Relaxed structures: Fm-3m Ni(110) on Pnma Pt2Ge3(100)

5 cells of Ni(110) on 2 of Pt2Ge3(100), with [001] along [010]; the film is strained by +1.2% and −1.0% in the plane and −0.1% along its normal. The learned potential PET-MAD placed the film on the substrate, for up to three pairs of terminations. DFT then relaxed up to 6 Å on each side of the interface, with the rest of the substrate held and the rest of the film rigid, and the same atoms of each slab alone.

The interface (Ge24Ni50Pt16), relaxed in r2SCAN+rVV10:
90
Lattice="3.4341 0 0 0 12.4091 0 0 0 40.32" pbc="T T F"
Ge 2.581 0.494 6.576
Ge 2.581 6.699 6.576
Ge 0.863 3.519 7.235
Ge 0.863 9.724 7.235
Pt 0.864 1.177 8.33
Pt 0.864 7.381 8.33
Pt 2.581 4.952 8.457
Pt 2.581 11.157 8.457
Ge 2.579 2.698 9.518
Ge 2.579 8.902 9.518
Ge 0.864 5.645 10.217
Ge 0.864 11.85 10.217
Pt 0.858 1.806 11.204
Pt 0.858 8.011 11.204
Ge 0.859 4.088 12.187
Ge 0.859 10.292 12.187
Ge 2.576 0.985 12.791
Ge 2.576 7.19 12.791
Pt 2.576 4.912 13.791
Pt 2.576 11.116 13.791
Ge 2.576 2.555 14.746
Ge 2.576 8.759 14.746
Ge 0.859 5.824 15.425
Ge 0.859 12.028 15.425
Pt 0.859 1.886 16.472
Pt 0.859 8.091 16.472
Pt 2.576 4.328 16.673
Pt 2.575 10.542 16.678
Ge 2.577 0.359 17.842
Ge 2.576 6.647 17.762
Ge 0.858 3.474 18.34
Ge 0.857 9.862 18.434
Pt 0.859 7.546 19.392
Pt 0.86 1.185 19.489
Ge 0.864 5.154 19.991
Ge 0.865 11.375 20.542
Pt 2.581 9.575 20.937
Ge 2.58 2.044 21.295
Pt 2.581 4.54 21.543
Ge 2.583 7.106 21.484
Ni 0.865 0.735 22.445
Ni 0.866 8.254 22.665
Ni 0.864 10.672 22.713
Ni 0.865 3.188 22.799
Ni 0.864 5.788 22.88
Ni 2.582 1.938 23.902
Ni 2.583 9.484 23.926
Ni 2.582 11.922 23.855
Ni 2.582 7.018 23.998
Ni 2.582 4.468 24.061
Ni 0.865 0.74 25.084
Ni 0.865 3.209 25.196
Ni 0.866 5.741 25.241
Ni 0.865 8.24 25.161
Ni 0.865 10.71 25.155
Ni 2.582 1.984 26.386
Ni 2.585 4.475 26.439
Ni 2.582 6.982 26.425
Ni 2.581 9.467 26.386
Ni 2.583 11.934 26.367
Ni 0.866 0.754 27.595
Ni 0.867 3.23 27.629
Ni 0.866 5.728 27.645
Ni 0.866 8.22 27.622
Ni 0.865 10.697 27.62
Ni 2.583 2.003 28.849
Ni 2.583 4.485 28.849
Ni 2.583 6.967 28.849
Ni 2.583 9.449 28.849
Ni 2.583 11.931 28.849
Ni 0.866 0.763 30.074
Ni 0.866 3.244 30.074
Ni 0.866 5.726 30.074
Ni 0.866 8.208 30.074
Ni 0.866 10.69 30.074
Ni 2.583 2.003 31.3
Ni 2.583 4.485 31.3
Ni 2.583 6.967 31.3
Ni 2.583 9.449 31.3
Ni 2.583 11.931 31.3
Ni 0.866 0.763 32.525
Ni 0.866 3.244 32.525
Ni 0.866 5.726 32.525
Ni 0.866 8.208 32.525
Ni 0.866 10.69 32.525
Ni 2.583 2.003 33.75
Ni 2.583 4.485 33.75
Ni 2.583 6.967 33.75
Ni 2.583 9.449 33.75
Ni 2.583 11.931 33.75

The strained slab of Fm-3m Ni(110) alone (Ni50), relaxed in r2SCAN+rVV10:
50
Lattice="3.4341 0 0 0 12.4091 0 0 0 25.6" pbc="T T F"
Ni 0.866 0.764 7.366
Ni 0.866 3.246 7.366
Ni 0.866 5.728 7.366
Ni 0.866 8.21 7.366
Ni 0.866 10.691 7.366
Ni 2.583 2.005 8.481
Ni 2.583 4.487 8.481
Ni 2.583 6.969 8.481
Ni 2.583 9.45 8.481
Ni 2.583 11.932 8.481
Ni 0.866 0.764 9.721
Ni 0.866 3.246 9.721
Ni 0.866 5.728 9.721
Ni 0.866 8.21 9.721
Ni 0.866 10.691 9.721
Ni 2.583 2.005 10.963
Ni 2.583 4.487 10.963
Ni 2.583 6.969 10.963
Ni 2.583 9.451 10.963
Ni 2.583 11.932 10.963
Ni 0.866 0.764 12.18
Ni 0.866 3.246 12.18
Ni 0.866 5.728 12.18
Ni 0.866 8.21 12.18
Ni 0.866 10.691 12.18
Ni 2.583 2.005 13.413
Ni 2.583 4.487 13.413
Ni 2.583 6.969 13.413
Ni 2.583 9.451 13.413
Ni 2.583 11.932 13.413
Ni 0.866 0.764 14.638
Ni 0.866 3.246 14.638
Ni 0.866 5.728 14.638
Ni 0.866 8.21 14.638
Ni 0.866 10.691 14.638
Ni 2.583 2.005 15.863
Ni 2.583 4.487 15.863
Ni 2.583 6.969 15.863
Ni 2.583 9.451 15.863
Ni 2.583 11.932 15.863
Ni 0.866 0.764 17.089
Ni 0.866 3.246 17.089
Ni 0.866 5.728 17.089
Ni 0.866 8.21 17.089
Ni 0.866 10.691 17.089
Ni 2.583 2.005 18.314
Ni 2.583 4.487 18.314
Ni 2.583 6.969 18.314
Ni 2.583 9.451 18.314
Ni 2.583 11.932 18.314

The interface (Ge24Ni50Pt16), relaxed in r2SCAN+rVV10:
90
Lattice="3.4341 0 0 0 12.4091 0 0 0 40.96" pbc="T T F"
Pt 0.86 1.906 6.763
Pt 0.86 8.11 6.763
Ge 0.859 4.194 7.417
Ge 0.859 10.399 7.417
Ge 2.577 0.984 8.119
Ge 2.577 7.189 8.119
Pt 2.576 4.91 9.088
Pt 2.576 11.114 9.088
Ge 2.576 2.553 10.064
Ge 2.576 8.757 10.064
Ge 0.861 5.805 10.756
Ge 0.861 12.009 10.756
Pt 0.859 1.886 11.783
Pt 0.859 8.091 11.783
Pt 2.576 4.319 12.003
Pt 2.576 10.523 12.003
Ge 2.576 0.381 13.05
Ge 2.576 6.586 13.05
Ge 0.859 3.65 13.729
Ge 0.859 9.854 13.729
Pt 0.859 1.293 14.684
Pt 0.859 7.497 14.684
Ge 0.859 5.219 15.684
Ge 0.859 11.424 15.684
Ge 2.576 2.117 16.288
Ge 2.576 8.322 16.288
Pt 2.579 4.377 17.298
Pt 2.58 10.603 17.279
Ge 2.585 0.542 18.24
Ge 2.591 6.718 18.185
Ge 0.87 9.713 18.887
Ge 0.867 3.518 18.989
Pt 0.875 7.456 19.887
Pt 0.87 1.21 19.998
Pt 2.589 4.989 20.213
Pt 2.595 11.17 20.163
Ge 2.592 8.808 21.144
Ge 2.583 2.645 21.155
Ge 0.898 6.097 21.959
Ge 0.892 11.704 21.963
Ni 2.617 10.238 22.973
Ni 2.619 5.085 23.091
Ni 2.622 7.646 23.128
Ni 2.618 0.37 23.158
Ni 2.625 2.724 23.346
Ni 0.904 8.933 24.309
Ni 0.905 1.509 24.439
Ni 0.906 3.939 24.433
Ni 0.906 6.429 24.372
Ni 0.904 11.434 24.365
Ni 2.623 10.169 25.526
Ni 2.623 0.237 25.615
Ni 2.624 5.203 25.587
Ni 2.623 7.691 25.576
Ni 2.622 2.72 25.697
Ni 0.905 6.453 26.828
Ni 0.908 8.927 26.797
Ni 0.905 11.391 26.825
Ni 0.908 1.468 26.867
Ni 0.907 3.974 26.862
Ni 2.624 7.688 28.046
Ni 2.624 10.158 28.032
Ni 2.624 0.225 28.057
Ni 2.623 2.721 28.093
Ni 2.624 5.211 28.054
Ni 0.906 1.478 29.283
Ni 0.906 3.959 29.283
Ni 0.906 6.441 29.283
Ni 0.906 8.923 29.283
Ni 0.906 11.405 29.283
Ni 2.623 0.237 30.508
Ni 2.623 2.719 30.508
Ni 2.623 5.2 30.508
Ni 2.623 7.682 30.508
Ni 2.623 10.164 30.508
Ni 0.906 1.478 31.734
Ni 0.906 3.959 31.734
Ni 0.906 6.441 31.734
Ni 0.906 8.923 31.734
Ni 0.906 11.405 31.734
Ni 2.623 0.237 32.959
Ni 2.623 2.719 32.959
Ni 2.623 5.2 32.959
Ni 2.623 7.682 32.959
Ni 2.623 10.164 32.959
Ni 0.906 1.478 34.184
Ni 0.906 3.959 34.184
Ni 0.906 6.441 34.184
Ni 0.906 8.923 34.184
Ni 0.906 11.405 34.184
